Relaxed structures: Fm-3m Cu(100) on Pm-3n V3Sb(100)

4 cells of Cu(100) on 1 of V3Sb(100), with [01-1] along [010]; the film is strained by −3.0% and −3.0% in the plane and +3.6% along its normal. The learned potential PET-MAD placed the film on the substrate, for up to three pairs of terminations. DFT then relaxed up to 6 Å on each side of the interface, with the rest of the substrate held and the rest of the film rigid, and the same atoms of each slab alone.

The strained slab of Fm-3m Cu(100) alone (Cu28), relaxed in r2SCAN+rVV10:
28
Lattice="4.8986 0 0 0 4.8986 0 0 0 24" pbc="T T F"
Cu 1.205 2.442 6.554
Cu 3.655 2.442 6.554
Cu 1.205 4.892 6.554
Cu 3.655 4.892 6.554
Cu 2.429 1.218 8.343
Cu 4.878 1.218 8.343
Cu 2.429 3.667 8.343
Cu 4.878 3.667 8.343
Cu 1.204 2.443 10.176
Cu 3.653 2.443 10.176
Cu 1.204 4.892 10.176
Cu 3.653 4.892 10.176
Cu 2.429 1.218 11.999
Cu 4.878 1.218 11.999
Cu 2.429 3.668 11.999
Cu 4.878 3.668 11.999
Cu 1.205 2.444 13.821
Cu 3.654 2.444 13.821
Cu 1.205 4.893 13.821
Cu 3.654 4.893 13.821
Cu 2.429 1.217 15.657
Cu 4.878 1.217 15.657
Cu 2.429 3.666 15.657
Cu 4.878 3.666 15.657
Cu 1.205 2.442 17.446
Cu 3.655 2.442 17.446
Cu 1.205 4.891 17.446
Cu 3.655 4.891 17.446

The interface (Cu28Sb5V15), relaxed in r2SCAN+rVV10:
48
Lattice="4.8986 0 0 0 4.8986 0 0 0 38.4" pbc="T T F"
Sb 2.443 2.44 7.469
V 1.181 4.887 7.864
V 3.708 4.89 7.867
V 4.894 2.45 8.818
V 2.447 1.234 10.058
V 2.446 3.661 10.052
Sb 4.897 4.897 10.198
V 4.898 2.447 11.324
V 1.225 0 12.556
V 3.674 0 12.556
Sb 2.449 2.449 12.556
V 4.898 2.449 13.763
Sb 0.032 0 15.029
V 2.481 1.236 14.969
V 2.481 3.662 14.969
V 0.031 2.449 16.193
Sb 2.449 2.449 17.42
V 1.196 0 17.584
V 3.864 0 17.579
V 4.86 2.453 18.403
Cu 3.071 1.202 19.918
Cu 3.072 3.7 19.919
Cu 0.68 1.152 20.192
Cu 0.681 3.749 20.194
Cu 4.309 0.002 21.935
Cu 1.909 2.451 21.891
Cu 4.312 2.451 21.862
Cu 1.93 0.002 21.955
Cu 0.67 1.232 23.742
Cu 0.67 3.671 23.742
Cu 3.126 1.236 23.762
Cu 3.126 3.666 23.762
Cu 1.899 0.002 25.588
Cu 4.348 0.002 25.588
Cu 1.899 2.451 25.588
Cu 4.348 2.451 25.588
Cu 0.675 1.227 27.411
Cu 3.124 1.227 27.411
Cu 0.675 3.677 27.411
Cu 3.124 3.677 27.411
Cu 1.899 0 29.246
Cu 4.348 0 29.246
Cu 1.899 2.45 29.246
Cu 4.348 2.45 29.246
Cu 0.675 1.225 31.035
Cu 3.124 1.225 31.035
Cu 0.675 3.675 31.035
Cu 3.124 3.675 31.035
